Relaxed structures from a DFT study of these cases:
- (1-ethyl-1,4-cyclohexadiene)(ethylbenzene)ruthenium adsorbed on a full inhibitor layer of pyridine (bound by pyridine → pyridine*; 2.5 per nm²) on bare Ru(0001)
- the reaction [C5H5N]* + Ru(PhEt)(Et-chd) → [C5H5N]Ru(PhEt)* + Et-chd (Ru(PhEt)(Et-chd) = (1-ethyl-1,4-cyclohexadiene)(ethylbenzene)ruthenium) at a full inhibitor layer of pyridine (bound by pyridine → pyridine*; 2.5 per nm²) on bare Ru(0001)
- the reaction Ru(PhEt)(Et-chd) → Ru(PhEt)* + Et-chd* (Ru(PhEt)(Et-chd) = (1-ethyl-1,4-cyclohexadiene)(ethylbenzene)ruthenium) at a full inhibitor layer of pyridine (bound by pyridine → pyridine*; 2.5 per nm²) on bare Ru(0001)
- (1-ethyl-1,4-cyclohexadiene)(ethylbenzene)ruthenium adsorbed on a full inhibitor layer of pyridine (bound by pyridine → pyridine*; 2.5 per nm²), less one molecule per cell, on bare Ru(0001)
- the reaction Ru(PhEt)(Et-chd) → Ru(PhEt)* + Et-chd* (Ru(PhEt)(Et-chd) = (1-ethyl-1,4-cyclohexadiene)(ethylbenzene)ruthenium) at a full inhibitor layer of pyridine (bound by pyridine → pyridine*; 2.5 per nm²), less one molecule per cell, on bare Ru(0001)
- the reaction [C5H5N]* + Ru(PhEt)(Et-chd) → [C5H5N]Ru(PhEt)* + Et-chd (Ru(PhEt)(Et-chd) = (1-ethyl-1,4-cyclohexadiene)(ethylbenzene)ruthenium) at a full inhibitor layer of pyridine (bound by pyridine → pyridine*; 2.5 per nm²), less one molecule per cell, on bare Ru(0001)

They can include metastable forms and reference structures, such as a clean host or a free molecule. Learned potentials proposed many of the starting structures, and made any amorphous part.

A slab (C36H42N4Ru101), relaxed in r2SCAN+rVV10 with the first 50 atoms held:
183
Lattice="13.485 0 0 -6.7425 11.6784 0 0 0 30" pbc="T T F"
Ru 0 1.557 6
Ru 2.697 1.557 6
Ru 5.394 1.557 6
Ru 8.091 1.557 6
Ru 10.788 1.557 6
Ru -1.349 3.893 6
Ru 1.348 3.893 6
Ru 4.045 3.893 6
Ru 6.742 3.893 6
Ru 9.439 3.893 6
Ru -2.697 6.229 6
Ru 0 6.229 6
Ru 2.697 6.229 6
Ru 5.394 6.229 6
Ru 8.091 6.229 6
Ru -4.046 8.564 6
Ru -1.349 8.564 6
Ru 1.348 8.564 6
Ru 4.045 8.564 6
Ru 6.742 8.564 6
Ru -5.394 10.9 6
Ru -2.697 10.9 6
Ru 0 10.9 6
Ru 2.697 10.9 6
Ru 5.394 10.9 6
Ru 1.348 0.779 8.126
Ru 4.045 0.779 8.126
Ru 6.742 0.779 8.126
Ru 9.439 0.779 8.126
Ru 12.136 0.779 8.126
Ru 0 3.114 8.126
Ru 2.697 3.114 8.126
Ru 5.394 3.114 8.126
Ru 8.091 3.114 8.126
Ru 10.788 3.114 8.126
Ru -1.349 5.45 8.126
Ru 1.348 5.45 8.126
Ru 4.045 5.45 8.126
Ru 6.742 5.45 8.126
Ru 9.439 5.45 8.126
Ru -2.697 7.786 8.126
Ru 0 7.786 8.126
Ru 2.697 7.786 8.126
Ru 5.394 7.786 8.126
Ru 8.091 7.786 8.126
Ru -4.046 10.121 8.126
Ru -1.349 10.121 8.126
Ru 1.348 10.121 8.126
Ru 4.045 10.121 8.126
Ru 6.742 10.121 8.126
Ru -0.002 1.547 10.241
Ru 2.704 1.551 10.229
Ru 5.39 1.554 10.237
Ru 8.098 1.569 10.241
Ru 10.796 1.564 10.242
Ru -1.359 3.883 10.243
Ru -2.715 6.229 10.24
Ru 0.01 6.22 10.227
Ru 2.693 6.213 10.239
Ru 5.391 6.232 10.234
Ru 1.348 8.572 10.247
Ru 4.055 8.56 10.235
Ru 6.735 8.561 10.247
Ru 2.684 10.892 10.234
Ru 1.344 3.894 10.254
Ru 4.038 3.89 10.259
Ru 6.755 3.878 10.255
Ru 9.443 3.882 10.257
Ru 8.079 6.227 10.264
Ru -4.048 8.568 10.252
Ru -1.36 8.561 10.254
Ru -5.385 10.886 10.259
Ru -2.696 10.902 10.265
Ru 0.003 10.883 10.253
Ru 5.403 10.889 10.26
Ru 6.786 0.721 12.337
Ru 1.364 0.774 12.265
Ru 9.463 0.805 12.268
Ru 12.179 0.765 12.275
Ru 0.003 3.045 12.339
Ru 2.7 3.123 12.274
Ru 5.379 3.171 12.331
Ru 4.017 5.443 12.273
Ru 9.391 5.438 12.279
Ru -1.39 5.461 12.317
Ru 6.713 5.465 12.279
Ru 2.645 7.723 12.313
Ru -2.705 7.76 12.328
Ru -0.005 7.788 12.264
Ru -1.301 10.079 12.287
Ru 4.068 10.168 12.34
Ru 6.757 10.174 12.291
Ru 4.068 0.8 12.366
Ru 8.06 3.112 12.386
Ru 10.799 3.084 12.389
Ru 1.329 5.4 12.366
Ru 5.368 7.777 12.368
Ru 8.076 7.759 12.383
Ru 1.392 10.074 12.363
Ru -4.051 10.164 12.402
C 5.981 0.52 14.411
N 4.697 1.083 14.401
C 4.689 2.469 14.403
C 7.179 2.719 14.447
C 0.58 3.626 14.431
N 0.619 5.017 14.359
C -0.638 5.632 14.398
C 3.555 7.444 14.395
C 9.123 7.373 14.414
N -3.028 7.794 14.413
N 4.763 8.13 14.385
C -2.815 9.146 14.425
C 2.131 9.518 14.43
C 4.634 9.523 14.412
C 7.193 1.264 14.481
C -0.607 2.848 14.501
C 5.84 3.3 14.486
C -1.923 3.473 14.456
C -1.87 4.927 14.465
C 2.271 8.059 14.46
C 8.018 8.257 14.522
C -5.191 9.676 14.477
C 3.403 10.226 14.49
H -1.786 9.429 14.647
C -3.843 10.127 14.563
H 3.726 2.902 14.665
H 1.521 3.163 14.718
H 8.98 6.335 14.71
H 3.637 6.391 14.675
H -0.638 6.676 14.705
H 5.529 10.043 14.736
H -0.734 11.165 14.745
H -2.717 5.478 14.849
H 1.454 7.454 14.84
H -5.965 10.372 14.788
H 8.077 0.764 14.866
H -0.52 1.831 14.873
H 5.706 4.303 14.88
H 7.073 7.908 14.919
H -3.584 11.118 14.914
H 3.426 11.24 14.88
H 7.955 3.237 15.013
H 1.312 9.935 15.02
H 10.777 3.007 15.051
H 7.069 5.418 15.948
H 3.182 4.279 16.109
H 2.298 1.709 16.48
H 5.632 7.354 16.475
H 2.459 6.545 16.832
H 4.7 2.236 16.898
C 7.183 5.79 16.97
H 3.129 0.297 17.135
H 8.217 6.17 17.067
H 5.087 9.521 17.092
C 3.202 4.536 17.162
C 6.108 6.811 17.284
C 2.807 1.314 17.364
C 2.762 5.821 17.577
H 3.726 8.542 17.615
C 4.006 2.187 17.74
H 6.908 3.681 17.75
C 6.803 4.736 17.986
C 4.503 9.226 17.965
C 3.593 3.576 18.136
H 2.08 1.274 18.178
Ru 4.829 5.455 18.394
H 4.018 10.121 18.359
H 4.549 1.73 18.572
C 6.017 7.264 18.623
C 2.751 6.175 18.941
C 5.389 8.576 19.017
H 2.453 7.175 19.232
C 6.727 5.179 19.335
H 6.209 9.268 19.265
H 8.054 6.96 19.433
C 3.606 3.96 19.496
C 7.007 6.643 19.591
C 3.22 5.265 19.914
H 4.834 8.44 19.953
H 3.97 3.251 20.231
H 6.772 4.467 20.152
H 6.738 6.908 20.616
H 3.236 5.532 20.963

A slab (C36H42N4Ru101), relaxed in r2SCAN+rVV10 with the first 50 atoms held:
183
Lattice="13.485 0 0 -6.7425 11.6784 0 0 0 30" pbc="T T F"
Ru 0 1.557 6
Ru 2.697 1.557 6
Ru 5.394 1.557 6
Ru 8.091 1.557 6
Ru 10.788 1.557 6
Ru -1.349 3.893 6
Ru 1.348 3.893 6
Ru 4.045 3.893 6
Ru 6.742 3.893 6
Ru 9.439 3.893 6
Ru -2.697 6.229 6
Ru 0 6.229 6
Ru 2.697 6.229 6
Ru 5.394 6.229 6
Ru 8.091 6.229 6
Ru -4.046 8.564 6
Ru -1.349 8.564 6
Ru 1.348 8.564 6
Ru 4.045 8.564 6
Ru 6.742 8.564 6
Ru -5.394 10.9 6
Ru -2.697 10.9 6
Ru 0 10.9 6
Ru 2.697 10.9 6
Ru 5.394 10.9 6
Ru 1.348 0.779 8.126
Ru 4.045 0.779 8.126
Ru 6.742 0.779 8.126
Ru 9.439 0.779 8.126
Ru 12.136 0.779 8.126
Ru 0 3.114 8.126
Ru 2.697 3.114 8.126
Ru 5.394 3.114 8.126
Ru 8.091 3.114 8.126
Ru 10.788 3.114 8.126
Ru -1.349 5.45 8.126
Ru 1.348 5.45 8.126
Ru 4.045 5.45 8.126
Ru 6.742 5.45 8.126
Ru 9.439 5.45 8.126
Ru -2.697 7.786 8.126
Ru 0 7.786 8.126
Ru 2.697 7.786 8.126
Ru 5.394 7.786 8.126
Ru 8.091 7.786 8.126
Ru -4.046 10.121 8.126
Ru -1.349 10.121 8.126
Ru 1.348 10.121 8.126
Ru 4.045 10.121 8.126
Ru 6.742 10.121 8.126
Ru -0.002 1.545 10.24
Ru 2.705 1.55 10.23
Ru 5.387 1.556 10.243
Ru 8.096 1.567 10.238
Ru 10.796 1.562 10.243
Ru -1.357 3.883 10.236
Ru -2.717 6.232 10.241
Ru 0.009 6.22 10.226
Ru 2.693 6.212 10.237
Ru 5.391 6.23 10.236
Ru 1.348 8.572 10.246
Ru 4.054 8.56 10.233
Ru 6.736 8.561 10.246
Ru 2.686 10.89 10.239
Ru 1.344 3.896 10.252
Ru 4.037 3.89 10.259
Ru 6.753 3.882 10.251
Ru 9.444 3.883 10.253
Ru 8.079 6.228 10.263
Ru -4.047 8.568 10.259
Ru -1.363 8.561 10.253
Ru -5.384 10.885 10.259
Ru -2.695 10.907 10.265
Ru 0.001 10.881 10.252
Ru 5.402 10.889 10.264
Ru 6.789 0.712 12.331
Ru 1.371 0.772 12.266
Ru 9.46 0.799 12.268
Ru 12.177 0.763 12.276
Ru 0.003 3.042 12.334
Ru 2.7 3.125 12.273
Ru 5.376 3.167 12.342
Ru 4.015 5.44 12.276
Ru 9.391 5.434 12.276
Ru -1.391 5.46 12.309
Ru 6.718 5.461 12.28
Ru 2.641 7.72 12.306
Ru -2.706 7.758 12.342
Ru -0.007 7.789 12.263
Ru -1.302 10.078 12.286
Ru 4.067 10.161 12.347
Ru 6.759 10.17 12.288
Ru 4.06 0.818 12.388
Ru 8.067 3.105 12.373
Ru 10.803 3.086 12.375
Ru 1.325 5.398 12.367
Ru 5.369 7.775 12.36
Ru 8.081 7.76 12.393
Ru 1.393 10.067 12.364
Ru -4.051 10.165 12.412
N 0.561 4.984 14.326
C 5.979 0.539 14.401
N 4.739 1.192 14.403
C 4.83 2.585 14.444
C 7.342 2.648 14.438
C 0.54 3.591 14.414
C -0.695 5.598 14.39
C 3.596 7.395 14.38
C 9.076 7.387 14.432
N -3.054 7.75 14.432
N 4.801 8.082 14.395
C -2.779 9.087 14.448
C 2.171 9.461 14.429
C 4.672 9.473 14.428
C 7.244 1.191 14.466
C -0.648 2.811 14.482
C 6.047 3.317 14.486
C -1.967 3.433 14.453
C -1.923 4.886 14.46
C 2.309 8.004 14.454
C 8.013 8.322 14.529
C -5.131 9.73 14.488
C 3.44 10.174 14.501
H 3.673 6.338 14.643
C -3.763 10.117 14.567
H 1.486 3.147 14.723
H 8.891 6.361 14.744
H -0.692 6.638 14.71
H -1.739 9.324 14.678
H -0.81 11.181 14.726
H -0.562 1.79 14.844
H 3.921 3.087 14.774
H 6.01 4.341 14.849
H -2.774 5.435 14.838
H 1.499 7.392 14.836
H 5.568 9.993 14.751
H -5.871 10.458 14.808
H 8.086 0.624 14.855
H 7.051 8.013 14.921
H -3.465 11.095 14.926
H 3.456 11.186 14.896
H 8.144 3.096 15.024
H 1.339 9.875 15.003
H 10.741 2.96 15.051
H 2.318 4.989 16.039
H 3.001 1.406 16.15
H 4.787 5.142 16.411
H 0.672 2.116 16.789
H 0.452 7.38 16.774
H 5.418 1.492 16.886
H 0.058 4.884 17.043
C 2.724 5.161 17.032
H -2.129 10.789 16.959
C 2.74 1.573 17.191
C 4.175 5.553 17.217
H 4.363 6.642 17.246
H -1.16 7.025 17.415
H -0.437 10.909 17.466
C 1.417 1.957 17.558
C -0.089 6.963 17.627
C -1.461 11.186 17.726
C 5.135 1.028 17.833
C 0.348 5.518 17.888
C 1.832 5.417 18.106
C 3.732 1.431 18.182
Ru 2.773 3.486 18.409
C 4.452 4.821 18.511
H 0.122 7.598 18.49
H 5.817 1.413 18.597
H 5.426 4.375 18.689
H -1.715 10.698 18.67
H -0.183 5.139 18.769
C 1.046 2.092 18.92
H 0.028 2.351 19.181
H 2.771 7.117 19.181
C 2.449 6.07 19.331
C 3.375 1.701 19.535
C 3.572 5.09 19.59
C 2.03 1.985 19.913
H 1.734 6.061 20.158
H 4.146 1.663 20.296
H 3.86 4.849 20.608
H 1.781 2.138 20.956

A slab (C20H20N4Ru100), relaxed in r2SCAN+rVV10 with the first 50 atoms held:
144
Lattice="13.485 0 0 -6.7425 11.6784 0 0 0 22.5" pbc="T T F"
Ru 0 1.557 6
Ru 2.697 1.557 6
Ru 5.394 1.557 6
Ru 8.091 1.557 6
Ru 10.788 1.557 6
Ru -1.349 3.893 6
Ru 1.348 3.893 6
Ru 4.045 3.893 6
Ru 6.742 3.893 6
Ru 9.439 3.893 6
Ru -2.697 6.229 6
Ru 0 6.229 6
Ru 2.697 6.229 6
Ru 5.394 6.229 6
Ru 8.091 6.229 6
Ru -4.046 8.564 6
Ru -1.349 8.564 6
Ru 1.348 8.564 6
Ru 4.045 8.564 6
Ru 6.742 8.564 6
Ru -5.394 10.9 6
Ru -2.697 10.9 6
Ru 0 10.9 6
Ru 2.697 10.9 6
Ru 5.394 10.9 6
Ru 1.348 0.779 8.126
Ru 4.045 0.779 8.126
Ru 6.742 0.779 8.126
Ru 9.439 0.779 8.126
Ru 12.136 0.779 8.126
Ru 0 3.114 8.126
Ru 2.697 3.114 8.126
Ru 5.394 3.114 8.126
Ru 8.091 3.114 8.126
Ru 10.788 3.114 8.126
Ru -1.349 5.45 8.126
Ru 1.348 5.45 8.126
Ru 4.045 5.45 8.126
Ru 6.742 5.45 8.126
Ru 9.439 5.45 8.126
Ru -2.697 7.786 8.126
Ru 0 7.786 8.126
Ru 2.697 7.786 8.126
Ru 5.394 7.786 8.126
Ru 8.091 7.786 8.126
Ru -4.046 10.121 8.126
Ru -1.349 10.121 8.126
Ru 1.348 10.121 8.126
Ru 4.045 10.121 8.126
Ru 6.742 10.121 8.126
Ru -0.003 1.546 10.241
Ru 2.706 1.55 10.23
Ru 5.388 1.555 10.244
Ru 8.097 1.567 10.238
Ru 10.797 1.563 10.243
Ru -1.357 3.883 10.239
Ru -2.715 6.23 10.24
Ru 0.01 6.22 10.226
Ru 2.692 6.213 10.238
Ru 5.391 6.231 10.236
Ru 1.348 8.573 10.247
Ru 4.054 8.56 10.234
Ru 6.736 8.56 10.246
Ru 2.686 10.89 10.239
Ru 1.343 3.895 10.252
Ru 4.038 3.89 10.258
Ru 6.754 3.88 10.253
Ru 9.444 3.883 10.253
Ru 8.079 6.227 10.262
Ru -4.047 8.569 10.256
Ru -1.362 8.561 10.253
Ru -5.384 10.885 10.259
Ru -2.695 10.906 10.266
Ru 0.001 10.882 10.251
Ru 5.402 10.889 10.263
Ru 6.787 0.716 12.333
Ru 1.369 0.773 12.264
Ru 9.46 0.801 12.267
Ru 12.176 0.764 12.276
Ru 0.004 3.043 12.336
Ru 2.699 3.124 12.271
Ru 5.376 3.171 12.341
Ru 4.015 5.441 12.272
Ru 9.392 5.435 12.275
Ru -1.39 5.461 12.312
Ru 6.718 5.461 12.278
Ru 2.641 7.721 12.312
Ru -2.706 7.758 12.335
Ru -0.007 7.789 12.262
Ru -1.301 10.079 12.286
Ru 4.067 10.162 12.346
Ru 6.759 10.17 12.288
Ru 4.063 0.814 12.387
Ru 8.065 3.108 12.376
Ru 10.804 3.085 12.38
Ru 1.326 5.398 12.368
Ru 5.366 7.774 12.361
Ru 8.081 7.76 12.39
Ru 1.393 10.071 12.363
Ru -4.052 10.166 12.413
N 0.592 4.998 14.35
C 5.99 0.548 14.411
N 4.735 1.169 14.414
C 4.79 2.558 14.449
C 7.297 2.69 14.439
C 0.562 3.606 14.426
C -0.666 5.611 14.396
C 3.577 7.4 14.391
C 9.09 7.392 14.427
N -3.046 7.772 14.422
N 4.793 8.072 14.4
C -2.789 9.114 14.438
C 2.179 9.486 14.426
C 4.679 9.464 14.428
C 7.238 1.233 14.466
C -0.626 2.826 14.493
C 5.984 3.328 14.492
C -1.944 3.449 14.453
C -1.897 4.903 14.459
C 2.298 8.028 14.461
C 8.016 8.314 14.525
C -5.145 9.726 14.482
C 3.457 10.183 14.498
C -3.783 10.131 14.57
H 3.859 3.036 14.745
H 1.504 3.15 14.722
H 3.639 6.343 14.659
H 8.918 6.363 14.739
H -0.667 6.653 14.707
H -1.75 9.363 14.659
H 5.582 9.975 14.745
H -0.77 11.19 14.738
H -2.747 5.453 14.836
H -5.896 10.445 14.795
H 8.097 0.69 14.852
H -0.539 1.81 14.866
H 5.917 4.347 14.864
H 1.479 7.433 14.85
H 7.057 7.995 14.917
H -3.494 11.111 14.931
H 3.486 11.195 14.891
H 10.76 2.979 15.049
H 8.091 3.159 15.021
H 1.354 9.915 14.998

A slab (C20H20N4Ru100), relaxed in r2SCAN+rVV10 with the first 50 atoms held:
144
Lattice="13.485 0 0 -6.7425 11.6784 0 0 0 22.5" pbc="T T F"
Ru 0 1.557 6
Ru 2.697 1.557 6
Ru 5.394 1.557 6
Ru 8.091 1.557 6
Ru 10.788 1.557 6
Ru -1.349 3.893 6
Ru 1.348 3.893 6
Ru 4.045 3.893 6
Ru 6.742 3.893 6
Ru 9.439 3.893 6
Ru -2.697 6.229 6
Ru 0 6.229 6
Ru 2.697 6.229 6
Ru 5.394 6.229 6
Ru 8.091 6.229 6
Ru -4.046 8.564 6
Ru -1.349 8.564 6
Ru 1.348 8.564 6
Ru 4.045 8.564 6
Ru 6.742 8.564 6
Ru -5.394 10.9 6
Ru -2.697 10.9 6
Ru 0 10.9 6
Ru 2.697 10.9 6
Ru 5.394 10.9 6
Ru 1.348 0.779 8.126
Ru 4.045 0.779 8.126
Ru 6.742 0.779 8.126
Ru 9.439 0.779 8.126
Ru 12.136 0.779 8.126
Ru 0 3.114 8.126
Ru 2.697 3.114 8.126
Ru 5.394 3.114 8.126
Ru 8.091 3.114 8.126
Ru 10.788 3.114 8.126
Ru -1.349 5.45 8.126
Ru 1.348 5.45 8.126
Ru 4.045 5.45 8.126
Ru 6.742 5.45 8.126
Ru 9.439 5.45 8.126
Ru -2.697 7.786 8.126
Ru 0 7.786 8.126
Ru 2.697 7.786 8.126
Ru 5.394 7.786 8.126
Ru 8.091 7.786 8.126
Ru -4.046 10.121 8.126
Ru -1.349 10.121 8.126
Ru 1.348 10.121 8.126
Ru 4.045 10.121 8.126
Ru 6.742 10.121 8.126
Ru -0.005 1.546 10.242
Ru 2.707 1.55 10.233
Ru 5.388 1.556 10.247
Ru 8.101 1.565 10.235
Ru 10.795 1.562 10.241
Ru -1.359 3.88 10.241
Ru 1.343 3.895 10.248
Ru 6.755 3.882 10.249
Ru -2.714 6.228 10.239
Ru 0.011 6.223 10.22
Ru 5.392 6.226 10.238
Ru -1.361 8.559 10.249
Ru 1.351 8.569 10.25
Ru 4.049 8.561 10.234
Ru 6.747 8.565 10.243
Ru 2.692 10.887 10.244
Ru 4.034 3.896 10.258
Ru 9.446 3.883 10.254
Ru 2.692 6.227 10.252
Ru 8.082 6.229 10.259
Ru -4.046 8.571 10.255
Ru -5.389 10.886 10.261
Ru -2.694 10.91 10.263
Ru -0.004 10.887 10.257
Ru 5.395 10.885 10.27
Ru 6.783 0.72 12.335
Ru 1.366 0.774 12.265
Ru 9.469 0.804 12.271
Ru 12.162 0.76 12.281
Ru 0.002 3.043 12.335
Ru 2.695 3.126 12.27
Ru 5.371 3.181 12.338
Ru 6.738 5.449 12.28
Ru 9.397 5.438 12.275
Ru -1.389 5.453 12.311
Ru 4.02 5.45 12.285
Ru -2.695 7.759 12.322
Ru -0.011 7.783 12.261
Ru 5.397 7.764 12.322
Ru -1.303 10.077 12.286
Ru 1.346 10.095 12.31
Ru 6.756 10.171 12.292
Ru 4.067 0.821 12.392
Ru 8.072 3.101 12.372
Ru 10.801 3.084 12.391
Ru 1.317 5.401 12.354
Ru 2.632 7.751 12.367
Ru 8.094 7.766 12.387
Ru 4.043 10.143 12.365
Ru -4.063 10.167 12.421
C 3.81 7.162 14.337
C 6.023 0.588 14.421
N 4.767 1.207 14.412
C 4.819 2.597 14.443
C 7.329 2.732 14.439
C -1.887 3.491 14.446
C 0.618 3.632 14.421
N 0.662 5.025 14.364
C -0.591 5.643 14.392
C 9.182 7.4 14.42
N -2.961 7.789 14.411
N 5.009 7.862 14.394
C -2.713 9.135 14.413
C 2.455 9.202 14.422
C 4.906 9.244 14.433
C 7.269 1.276 14.469
C -0.573 2.86 14.492
C 6.014 3.369 14.481
C -1.828 4.947 14.458
C 2.527 7.77 14.51
C 8.101 8.312 14.523
C -5.07 9.729 14.498
C 3.681 9.958 14.516
H 3.9 6.093 14.571
H -1.672 9.39 14.621
C -3.712 10.143 14.571
H 3.889 3.073 14.746
H 1.558 3.164 14.707
H 9.017 6.366 14.722
H -0.586 6.691 14.69
H 1.524 9.685 14.727
H 5.812 9.752 14.74
H 8.133 0.734 14.845
H -2.67 5.501 14.844
H -5.819 10.442 14.828
H -0.737 11.234 14.758
H -0.493 1.843 14.863
H 5.946 4.388 14.855
H 1.711 7.175 14.902
H 7.157 7.968 14.929
H 3.671 10.952 14.948
H -3.425 11.124 14.93
H 10.813 3.027 15.042
H 8.116 3.202 15.028

A slab (C28H30N4Ru101), relaxed in r2SCAN+rVV10 with the first 50 atoms held:
163
Lattice="13.485 0 0 -6.7425 11.6784 0 0 0 30" pbc="T T F"
Ru 0 1.557 6
Ru 2.697 1.557 6
Ru 5.394 1.557 6
Ru 8.091 1.557 6
Ru 10.788 1.557 6
Ru -1.349 3.893 6
Ru 1.348 3.893 6
Ru 4.045 3.893 6
Ru 6.742 3.893 6
Ru 9.439 3.893 6
Ru -2.697 6.229 6
Ru 0 6.229 6
Ru 2.697 6.229 6
Ru 5.394 6.229 6
Ru 8.091 6.229 6
Ru -4.046 8.564 6
Ru -1.349 8.564 6
Ru 1.348 8.564 6
Ru 4.045 8.564 6
Ru 6.742 8.564 6
Ru -5.394 10.9 6
Ru -2.697 10.9 6
Ru 0 10.9 6
Ru 2.697 10.9 6
Ru 5.394 10.9 6
Ru 1.348 0.779 8.126
Ru 4.045 0.779 8.126
Ru 6.742 0.779 8.126
Ru 9.439 0.779 8.126
Ru 12.136 0.779 8.126
Ru 0 3.114 8.126
Ru 2.697 3.114 8.126
Ru 5.394 3.114 8.126
Ru 8.091 3.114 8.126
Ru 10.788 3.114 8.126
Ru -1.349 5.45 8.126
Ru 1.348 5.45 8.126
Ru 4.045 5.45 8.126
Ru 6.742 5.45 8.126
Ru 9.439 5.45 8.126
Ru -2.697 7.786 8.126
Ru 0 7.786 8.126
Ru 2.697 7.786 8.126
Ru 5.394 7.786 8.126
Ru 8.091 7.786 8.126
Ru -4.046 10.121 8.126
Ru -1.349 10.121 8.126
Ru 1.348 10.121 8.126
Ru 4.045 10.121 8.126
Ru 6.742 10.121 8.126
Ru 0.01 1.546 10.229
Ru 2.691 1.545 10.212
Ru 8.097 1.549 10.245
Ru 5.396 1.554 10.223
Ru 10.787 1.562 10.24
Ru -1.347 3.884 10.235
Ru 1.354 3.901 10.249
Ru 6.758 3.89 10.238
Ru -2.712 6.234 10.245
Ru 0.02 6.22 10.232
Ru -4.048 8.57 10.248
Ru -1.358 8.568 10.246
Ru 4.052 8.563 10.233
Ru 6.739 8.561 10.244
Ru -2.687 10.886 10.249
Ru 4.034 3.903 10.252
Ru 9.442 3.882 10.271
Ru 2.694 6.208 10.253
Ru 5.396 6.234 10.254
Ru 8.079 6.226 10.26
Ru 1.355 8.578 10.253
Ru -5.387 10.885 10.252
Ru 0.008 10.893 10.258
Ru 2.685 10.897 10.257
Ru 5.404 10.891 10.264
Ru 1.384 0.795 12.261
Ru 4.029 0.786 12.265
Ru 9.475 0.808 12.292
Ru 12.169 0.779 12.266
Ru 0.03 3.047 12.333
Ru 2.684 3.034 12.344
Ru 5.441 3.076 12.268
Ru 10.849 3.119 12.35
Ru -1.377 5.48 12.312
Ru 4.04 5.461 12.334
Ru 6.722 5.465 12.306
Ru 9.43 5.469 12.267
Ru 2.658 7.729 12.315
Ru -2.695 7.783 12.328
Ru 0.005 7.788 12.26
Ru 5.366 7.786 12.342
Ru -1.308 10.098 12.298
Ru 4.071 10.175 12.346
Ru 6.761 10.171 12.288
Ru 6.738 0.727 12.407
Ru 1.315 5.408 12.408
Ru 8.093 7.766 12.39
Ru 1.379 10.074 12.376
Ru -4.052 10.18 12.406
Ru 8.158 3.144 12.499
N 5.753 2.936 14.296
Ru 3.904 3.782 14.276
C 6.904 3.775 14.313
C 5.97 1.533 14.391
C 8.418 1.886 14.439
C 11.448 3.465 14.433
C 0.46 3.6 14.438
C -1.964 4.925 14.437
N 0.523 4.996 14.392
C -0.725 5.623 14.418
C 3.62 7.456 14.397
C 9.132 7.469 14.432
N -3.001 7.843 14.421
N 4.841 8.112 14.405
C -2.742 9.189 14.399
C 2.227 9.523 14.43
C 4.73 9.504 14.424
C 7.275 0.985 14.503
C -0.726 2.834 14.476
C 2.346 8.071 14.474
C 8.054 8.389 14.515
C -5.108 9.804 14.466
C -3.74 10.2 14.544
C 3.507 10.219 14.502
C 8.202 3.286 14.629
H 6.666 4.818 14.552
H 3.692 6.393 14.6
H -1.698 9.459 14.601
H 9.389 1.484 14.726
H 1.399 3.119 14.683
H -0.725 6.664 14.731
H 5.634 10.02 14.732
H 5.115 0.996 14.782
H -0.651 1.808 14.831
H -2.812 5.489 14.801
H 8.958 6.449 14.77
H -5.85 10.524 14.794
H 1.52 7.475 14.851
H 7.099 8.07 14.919
H -3.46 11.176 14.916
H 3.537 11.224 14.906
H 7.391 0.036 15.012
H 1.402 9.946 15.004
H 10.699 3.017 15.082
H 8.936 3.944 15.075
H 2.634 5.409 16.076
H 1.983 0.847 16.167
C 3.449 4.727 16.299
H 2.138 3.021 16.421
C 3.162 3.354 16.508
H 4.981 6.249 16.474
C 4.735 5.205 16.636
H 4.407 0.407 16.774
C 4.107 2.491 17.107
C 2.311 0.661 17.195
C 5.662 4.348 17.21
C 3.769 1.05 17.395
H -4.574 11.277 17.397
C 5.35 3.006 17.455
H 6.64 4.727 17.484
H 1.655 1.225 17.861
H 6.084 2.359 17.923
H 4.07 0.828 18.425
